Relaxed structures: Fm-3m LiCl(100) on Ia-3 Y2O3(110)

12 cells of LiCl(100) on 2 of Y2O3(110), with [010] along [001]; the film is strained by +4.1% and −1.8% in the plane and −0.4% along its normal. The learned potential PET-MAD placed the film on the substrate, for up to three pairs of terminations. DFT then relaxed up to 6 Å on each side of the interface, with the rest of the substrate held and the rest of the film rigid, and the same atoms of each slab alone.

The interface (96 Cl, 96 Li, 120 O and 80 Y atoms), relaxed in r2SCAN+rVV10:
392
Lattice="6.1113 8.6428 0 -12.2227 8.6428 0 0 0 51.2" pbc="T T F"
O -3.744 8.007 6.724
O 5.423 8.007 6.724
O -7.068 9.467 6.711
O 2.099 9.467 6.711
O -5.24 5.138 6.798
Y 1.737 5.123 6.758
O -8.296 13.781 6.798
Y -1.319 13.765 6.758
O -0.431 5.522 6.921
O -3.487 14.165 6.921
O 2.05 3.072 7.045
Y -1.753 7.263 6.972
Y -7.842 11.571 6.959
Y 1.325 11.571 6.959
O -1.006 11.714 7.045
Y -4.809 15.906 6.972
O -2.675 3.271 7.107
Y -4.915 9.826 7.132
Y 4.252 9.826 7.132
O -5.731 11.913 7.107
Y -4.772 6.605 8.337
Y 4.395 6.605 8.337
O -9.924 8.548 8.337
O -0.757 8.548 8.337
O -7.128 6.404 8.467
O 2.039 6.404 8.467
O -0.489 2.272 8.621
Y -1.496 4.283 8.587
O -3.545 10.914 8.621
Y -4.552 12.926 8.587
O -2.563 6.33 8.743
Y -7.665 8.625 8.654
Y 1.502 8.625 8.654
O -5.618 14.972 8.743
Y -10.536 10.656 8.94
Y -1.369 10.656 8.94
O -5.429 8.737 8.99
O 3.738 8.737 8.99
O -8.204 10.816 8.983
O 0.963 10.816 8.983
O -2.573 3.25 10.401
O -5.1 5.609 10.38
Y -1.328 7.403 10.353
O -5.628 11.893 10.401
O -8.156 14.252 10.38
Y -4.384 16.046 10.353
O -0.473 5.261 10.485
O -3.529 13.904 10.485
Y -1.347 1.367 10.564
Y -7.439 5.679 10.583
Y 1.728 5.679 10.583
Y -4.403 10.01 10.564
O 2.052 3.471 10.65
O -8.332 7.836 10.726
O 0.835 7.836 10.726
O -11.372 9.431 10.739
O -2.205 9.431 10.739
O -1.004 12.114 10.65
Y -4.769 3.394 10.804
Y -7.825 12.037 10.804
O -5.25 8.638 12.114
O 3.917 8.638 12.114
Y -1.726 4.462 12.19
O -2.329 6.713 12.195
Y -4.782 13.105 12.19
O -5.385 15.356 12.195
Y 1.528 2.161 12.433
Y -4.583 6.482 12.433
Y 4.583 6.482 12.433
O -8.44 10.482 12.352
O 0.727 10.482 12.352
Y -1.528 10.803 12.433
O -0.727 2.482 12.514
O -3.782 11.125 12.514
O -6.838 6.251 12.671
O 2.329 6.251 12.671
Y -7.441 8.502 12.676
Y 1.726 8.502 12.676
O -3.917 4.326 12.752
O -6.973 12.969 12.752
Y -1.329 0.94 14.061
O 2.194 3.515 14.14
O -0.862 5.123 14.149
Y -4.385 9.583 14.061
O -0.862 12.158 14.14
O -3.917 13.766 14.149
O -11.228 9.496 14.222
O -2.061 9.496 14.222
Y -1.726 7.282 14.304
Y -7.838 11.603 14.304
Y 1.329 11.603 14.304
Y -4.782 15.924 14.304
O -8.694 7.704 14.387
O 0.473 7.704 14.387
Y -7.838 5.542 14.547
Y 1.329 5.542 14.547
O -4.05 7.377 14.46
O 5.117 7.377 14.46
O -6.584 9.722 14.468
O 2.583 9.722 14.468
O -0.994 2.119 15.938
Y 1.329 2.301 15.932
O -3.782 4.231 15.856
O -4.05 10.761 15.938
Y -1.726 10.944 15.932
O -6.838 12.874 15.856
O -6.584 6.624 16.094
O 2.583 6.624 16.094
Y -1.528 4.321 16.175
Y -7.639 8.643 16.175
Y 1.528 8.643 16.175
Y -4.583 12.964 16.175
O -8.694 10.661 16.257
O 0.473 10.661 16.257
Y -4.385 6.342 16.419
O -2.061 6.524 16.413
Y -7.441 14.984 16.419
O -5.117 15.167 16.413
O 0.727 4.412 16.495
O -2.329 13.055 16.495
Y -4.385 3.101 17.803
Y -7.441 11.743 17.803
O -8.694 7.563 17.883
O 0.473 7.563 17.883
O -11.228 9.908 17.891
O -2.061 9.908 17.891
Y -1.329 1.361 18.047
Y -7.441 5.683 18.047
Y 1.726 5.683 18.047
O -6.584 9.582 17.964
O 2.583 9.582 17.964
Y -4.385 10.004 18.047
O -4.05 7.79 18.129
O 5.117 7.79 18.129
O -2.194 3.52 18.202
O -5.25 5.128 18.21
O -5.25 12.163 18.202
O -8.306 13.77 18.21
Y -10.893 7.703 18.29
Y -1.726 7.703 18.29
O 0.842 4.317 19.583
O -2.208 12.975 19.601
Y -7.853 8.784 19.68
Y 1.329 8.792 19.669
O -8.454 11.037 19.68
O 0.734 11.045 19.677
O -2.315 6.164 19.842
Y -4.583 6.476 19.907
Y -10.694 10.794 19.914
Y -1.524 10.818 19.894
O -5.387 14.812 19.87
Y -7.629 15.129 19.92
O -6.827 6.814 19.968
O 2.34 6.823 19.97
Y -1.322 4.176 20.133
O -3.772 10.577 20.133
Y -4.379 12.833 20.144
O -0.743 1.913 20.171
O -0.855 8.66 20.248
O -10.054 8.621 20.275
Y 1.746 5.3 21.532
Y -7.411 5.313 21.566
O -3.923 7.81 21.629
O -6.978 9.484 21.614
O 2.185 9.467 21.644
O -5.103 5.182 21.691
O 5.249 7.809 21.731
O -8.193 13.835 21.68
Y -1.739 7.301 21.816
Y -7.821 11.639 21.818
Y 1.341 11.641 21.793
O 2.022 3.071 21.924
O -2.547 3.4 21.914
O -0.986 11.689 21.923
O -5.574 12.018 21.906
Y -4.789 15.912 21.91
O -0.474 5.385 21.95
Y -4.775 9.836 22.008
O -3.53 14.044 21.99
Y -1.725 1.226 22.091
O -7.02 6.672 23.165
O 2.066 6.581 23.253
O -9.939 8.629 23.332
Y -4.811 6.683 23.395
Y 4.293 6.66 23.409
O -0.821 8.598 23.42
Y -1.474 4.39 23.539
O -3.467 10.835 23.509
O -0.492 2.324 23.648
Y -7.604 8.697 23.59
Y 1.508 8.657 23.59
Y -4.446 12.896 23.576
O -2.579 6.258 23.665
Y -10.436 10.629 23.773
Y -1.281 10.7 23.793
O -8.275 10.859 23.802
O 0.963 10.904 23.845
O -5.396 8.776 23.936
O -5.864 14.554 23.871
O 3.717 8.751 23.992
Li -1.637 7.459 24.819
Li -4.283 9.874 24.878
Li -1.237 1.171 24.96
Cl -1.916 13.051 25.154
Li 1.416 11.391 25.555
Cl -4.608 5.103 25.798
Cl -0.01 5.277 25.835
Li -5.994 14.442 25.762
Cl -4.946 12.115 26.231
Cl 3.879 6.393 26.375
Cl 0.417 9.1 26.353
Cl 0.904 1.986 26.535
Cl -3.276 8.589 26.513
Cl -2.623 2.048 26.632
Cl -7.203 8.075 26.582
Li -2.505 14.669 26.707
Cl -4.467 15.903 26.715
Li 2.408 4.508 26.789
Li 2.647 8.408 26.84
Li -4.993 7.059 26.887
Li -6.245 10.334 26.916
Cl -8.18 11.462 26.907
Li -0.829 3.472 26.992
Li -9.36 9.342 27.034
Li -0.092 9.392 28.894
Li -3.401 8.829 29.049
Cl -2.518 14.376 29.124
Li -4.77 15.847 29.124
Cl 2.331 4.492 29.21
Cl -5.146 6.571 29.186
Li 4.105 6.597 29.242
Cl -1.563 7.232 29.239
Cl 2.038 8.015 29.172
Cl 5.471 8.733 29.242
Cl -5.66 10.125 29.199
Cl -2.08 10.891 29.167
Cl 1.447 11.652 29.237
Li -7.734 11.761 29.225
Li -4.174 12.27 29.153
Li 0.882 2.053 29.291
Cl -1.082 3.723 29.265
Li -3.178 5.124 29.349
Li -7.204 7.967 29.303
Li 3.481 10.268 29.275
Cl -6.192 13.747 29.256
Li 0.423 5.972 29.382
Cl -9.287 9.334 29.358
Li -0.605 12.866 29.367
Cl 0.944 2.235 31.762
Li -1.093 3.675 31.762
Li 2.471 4.396 31.762
Cl -3.131 5.116 31.762
Cl 0.434 5.836 31.762
Li -5.168 6.556 31.762
Cl 3.999 6.556 31.762
Li -1.603 7.277 31.762
Cl -7.205 7.997 31.762
Li 1.962 7.997 31.762
Cl -3.64 8.717 31.762
Li 5.527 8.717 31.762
Li -9.242 9.437 31.762
Cl -0.075 9.437 31.762
Li -5.677 10.157 31.762
Cl 3.49 10.157 31.762
Li -2.112 10.878 31.762
Cl -7.714 11.598 31.762
Li 1.453 11.598 31.762
Cl -4.149 12.318 31.762
Cl -0.584 13.038 31.762
Li -6.186 13.758 31.762
Li -2.621 14.479 31.762
Cl -4.658 15.919 31.762
Li 0.944 2.235 34.294
Cl -1.093 3.675 34.294
Cl 2.471 4.396 34.294
Li -3.131 5.116 34.294
Li 0.434 5.836 34.294
Cl -5.168 6.556 34.294
Li 3.999 6.556 34.294
Cl -1.603 7.277 34.294
Li -7.205 7.997 34.294
Cl 1.962 7.997 34.294
Li -3.64 8.717 34.294
Cl 5.527 8.717 34.294
Cl -9.242 9.437 34.294
Li -0.075 9.437 34.294
Cl -5.677 10.157 34.294
Li 3.49 10.157 34.294
Cl -2.112 10.878 34.294
Li -7.714 11.598 34.294
Cl 1.453 11.598 34.294
Li -4.149 12.318 34.294
Li -0.584 13.038 34.294
Cl -6.186 13.758 34.294
Cl -2.621 14.479 34.294
Li -4.658 15.919 34.294
Cl 0.944 2.235 36.825
Li -1.093 3.675 36.825
Li 2.471 4.396 36.825
Cl -3.131 5.116 36.825
Cl 0.434 5.836 36.825
Li -5.168 6.556 36.825
Cl 3.999 6.556 36.825
Li -1.603 7.277 36.825
Cl -7.205 7.997 36.825
Li 1.962 7.997 36.825
Cl -3.64 8.717 36.825
Li 5.527 8.717 36.825
Li -9.242 9.437 36.825
Cl -0.075 9.437 36.825
Li -5.677 10.157 36.825
Cl 3.49 10.157 36.825
Li -2.112 10.878 36.825
Cl -7.714 11.598 36.825
Li 1.453 11.598 36.825
Cl -4.149 12.318 36.825
Cl -0.584 13.038 36.825
Li -6.186 13.758 36.825
Li -2.621 14.479 36.825
Cl -4.658 15.919 36.825
Li 0.944 2.235 39.357
Cl -1.093 3.675 39.357
Cl 2.471 4.396 39.357
Li -3.131 5.116 39.357
Li 0.434 5.836 39.357
Cl -5.168 6.556 39.357
Li 3.999 6.556 39.357
Cl -1.603 7.277 39.357
Li -7.205 7.997 39.357
Cl 1.962 7.997 39.357
Li -3.64 8.717 39.357
Cl 5.527 8.717 39.357
Cl -9.242 9.437 39.357
Li -0.075 9.437 39.357
Cl -5.677 10.157 39.357
Li 3.49 10.157 39.357
Cl -2.112 10.878 39.357
Li -7.714 11.598 39.357
Cl 1.453 11.598 39.357
Li -4.149 12.318 39.357
Li -0.584 13.038 39.357
Cl -6.186 13.758 39.357
Cl -2.621 14.479 39.357
Li -4.658 15.919 39.357
Cl 0.942 2.231 41.861
Li -1.082 3.686 41.926
Li 2.483 4.406 41.926
Cl -3.132 5.112 41.861
Cl 0.433 5.832 41.861
Li -5.156 6.567 41.926
Cl 3.998 6.552 41.861
Li -1.591 7.287 41.926
Cl -7.207 7.992 41.861
Li 1.974 8.008 41.926
Cl -3.642 8.713 41.861
Li 5.539 8.728 41.926
Li -9.23 9.448 41.926
Cl -0.077 9.433 41.861
Li -5.665 10.168 41.926
Cl 3.488 10.153 41.861
Li -2.1 10.888 41.926
Cl -7.716 11.594 41.861
Li 1.464 11.609 41.926
Cl -4.151 12.314 41.861
Cl -0.586 13.034 41.861
Li -6.175 13.769 41.926
Li -2.61 14.49 41.926
Cl -4.66 15.915 41.861
Li 0.947 2.237 44.281
Li -3.128 5.118 44.281
Li 0.437 5.838 44.281
Li 4.002 6.559 44.281
Li -7.202 7.999 44.281
Li -3.637 8.719 44.281
Li -0.072 9.44 44.281
Li 3.493 10.16 44.281
Li -7.711 11.6 44.281
Li -4.146 12.321 44.281
Li -0.581 13.041 44.281
Li -4.655 15.922 44.281
Cl -1.092 3.672 44.458
Cl 2.473 4.393 44.458
Cl -5.166 6.553 44.458
Cl -1.601 7.274 44.458
Cl 1.964 7.994 44.458
Cl 5.529 8.714 44.458
Cl -9.24 9.434 44.458
Cl -5.676 10.155 44.458
Cl -2.11 10.875 44.458
Cl 1.454 11.595 44.458
Cl -6.185 13.756 44.458
Cl -2.62 14.476 44.458

The strained slab of Fm-3m LiCl(100) alone (96 Cl and 96 Li atoms), relaxed in r2SCAN+rVV10:
192
Lattice="6.1113 8.6428 0 -12.2227 8.6428 0 0 0 32" pbc="T T F"
Cl 0.928 2.238 7.104
Cl -3.15 5.109 7.104
Cl 0.412 5.83 7.105
Cl 3.984 6.56 7.106
Cl -7.223 7.997 7.104
Cl -3.668 8.709 7.104
Cl -0.1 9.429 7.104
Cl 3.466 10.153 7.105
Cl -7.735 11.599 7.104
Cl -4.162 12.321 7.103
Cl -0.607 13.029 7.106
Cl -4.683 15.914 7.104
Li -1.1 3.689 7.287
Li 2.439 4.38 7.289
Li -5.171 6.568 7.289
Li -1.604 7.304 7.292
Li 1.952 8.018 7.294
Li 5.487 8.689 7.292
Li -9.27 9.431 7.292
Li -5.714 10.141 7.291
Li -2.131 10.886 7.29
Li 1.444 11.616 7.292
Li -6.205 13.759 7.289
Li -2.648 14.47 7.29
Li 0.93 2.241 9.625
Li -3.145 5.126 9.62
Li 0.42 5.844 9.618
Li 3.978 6.56 9.628
Li -7.229 7.998 9.623
Li -3.67 8.709 9.625
Li -0.094 9.443 9.631
Li 3.479 10.174 9.623
Li -7.728 11.602 9.62
Li -4.162 12.326 9.62
Li -0.604 13.034 9.618
Li -4.684 15.916 9.627
Cl -1.113 3.673 9.697
Cl 2.451 4.395 9.697
Cl -5.186 6.559 9.697
Cl -1.625 7.274 9.697
Cl 1.939 7.993 9.698
Cl 5.505 8.715 9.698
Cl -9.261 9.434 9.697
Cl -5.701 10.154 9.697
Cl -2.133 10.876 9.697
Cl 1.431 11.595 9.7
Cl -6.204 13.76 9.697
Cl -2.642 14.478 9.697
Cl 0.923 2.236 12.202
Li -1.114 3.676 12.202
Li 2.451 4.397 12.202
Cl -3.151 5.117 12.202
Cl 0.414 5.837 12.202
Li -5.188 6.557 12.202
Cl 3.979 6.557 12.202
Li -1.623 7.277 12.202
Cl -7.226 7.998 12.202
Li 1.942 7.998 12.202
Cl -3.661 8.718 12.202
Li 5.506 8.718 12.202
Li -9.263 9.438 12.202
Cl -0.096 9.438 12.202
Li -5.698 10.158 12.202
Cl 3.469 10.158 12.202
Li -2.133 10.879 12.202
Cl -7.735 11.599 12.202
Li 1.432 11.599 12.202
Cl -4.17 12.319 12.202
Cl -0.605 13.039 12.202
Li -6.207 13.76 12.202
Li -2.642 14.48 12.202
Cl -4.679 15.92 12.202
Li 0.923 2.236 14.733
Cl -1.114 3.676 14.733
Cl 2.451 4.397 14.733
Li -3.151 5.117 14.733
Li 0.414 5.837 14.733
Cl -5.188 6.557 14.733
Li 3.979 6.557 14.733
Cl -1.623 7.277 14.733
Li -7.226 7.998 14.733
Cl 1.942 7.998 14.733
Li -3.661 8.718 14.733
Cl 5.506 8.718 14.733
Cl -9.263 9.438 14.733
Li -0.096 9.438 14.733
Cl -5.698 10.158 14.733
Li 3.469 10.158 14.733
Cl -2.133 10.879 14.733
Li -7.735 11.599 14.733
Cl 1.432 11.599 14.733
Li -4.17 12.319 14.733
Li -0.605 13.039 14.733
Cl -6.207 13.76 14.733
Cl -2.642 14.48 14.733
Li -4.679 15.92 14.733
Cl 0.923 2.236 17.265
Li -1.114 3.676 17.265
Li 2.451 4.397 17.265
Cl -3.151 5.117 17.265
Cl 0.414 5.837 17.265
Li -5.188 6.557 17.265
Cl 3.979 6.557 17.265
Li -1.623 7.277 17.265
Cl -7.226 7.998 17.265
Li 1.942 7.998 17.265
Cl -3.661 8.718 17.265
Li 5.506 8.718 17.265
Li -9.263 9.438 17.265
Cl -0.096 9.438 17.265
Li -5.698 10.158 17.265
Cl 3.469 10.158 17.265
Li -2.133 10.879 17.265
Cl -7.735 11.599 17.265
Li 1.432 11.599 17.265
Cl -4.17 12.319 17.265
Cl -0.605 13.039 17.265
Li -6.207 13.76 17.265
Li -2.642 14.48 17.265
Cl -4.679 15.92 17.265
Li 0.923 2.236 19.796
Cl -1.114 3.676 19.796
Cl 2.451 4.397 19.796
Li -3.151 5.117 19.796
Li 0.414 5.837 19.796
Cl -5.188 6.557 19.796
Li 3.979 6.557 19.796
Cl -1.623 7.277 19.796
Li -7.226 7.998 19.796
Cl 1.942 7.998 19.796
Li -3.661 8.718 19.796
Cl 5.506 8.718 19.796
Cl -9.263 9.438 19.796
Li -0.096 9.438 19.796
Cl -5.698 10.158 19.796
Li 3.469 10.158 19.796
Cl -2.133 10.879 19.796
Li -7.735 11.599 19.796
Cl 1.432 11.599 19.796
Li -4.17 12.319 19.796
Li -0.605 13.039 19.796
Cl -6.207 13.76 19.796
Cl -2.642 14.48 19.796
Li -4.679 15.92 19.796
Cl 0.921 2.232 22.301
Cl -3.153 5.113 22.301
Cl 0.412 5.833 22.301
Cl 3.977 6.553 22.301
Cl -7.227 7.994 22.301
Cl -3.662 8.714 22.301
Cl -0.097 9.434 22.301
Cl 3.468 10.154 22.301
Cl -7.737 11.595 22.301
Cl -4.172 12.315 22.301
Cl -0.607 13.035 22.301
Cl -4.681 15.916 22.301
Li -1.103 3.687 22.365
Li 2.462 4.407 22.365
Li -5.177 6.568 22.365
Li -1.612 7.288 22.365
Li 1.953 8.008 22.365
Li 5.518 8.729 22.365
Li -9.251 9.449 22.365
Li -5.686 10.169 22.365
Li -2.121 10.889 22.365
Li 1.444 11.61 22.365
Li -6.195 13.77 22.365
Li -2.631 14.491 22.365
Li 0.926 2.238 24.72
Li -3.148 5.119 24.72
Li 0.417 5.84 24.72
Li 3.982 6.56 24.72
Li -7.223 8 24.72
Li -3.657 8.72 24.72
Li -0.093 9.441 24.72
Li 3.472 10.161 24.72
Li -7.732 11.601 24.72
Li -4.167 12.322 24.72
Li -0.602 13.042 24.72
Li -4.676 15.923 24.72
Cl -1.113 3.674 24.897
Cl 2.452 4.394 24.897
Cl -5.187 6.554 24.897
Cl -1.622 7.275 24.897
Cl 1.943 7.995 24.897
Cl 5.508 8.715 24.897
Cl -9.261 9.435 24.897
Cl -5.696 10.156 24.897
Cl -2.131 10.876 24.897
Cl 1.434 11.596 24.897
Cl -6.205 13.757 24.897
Cl -2.641 14.477 24.897
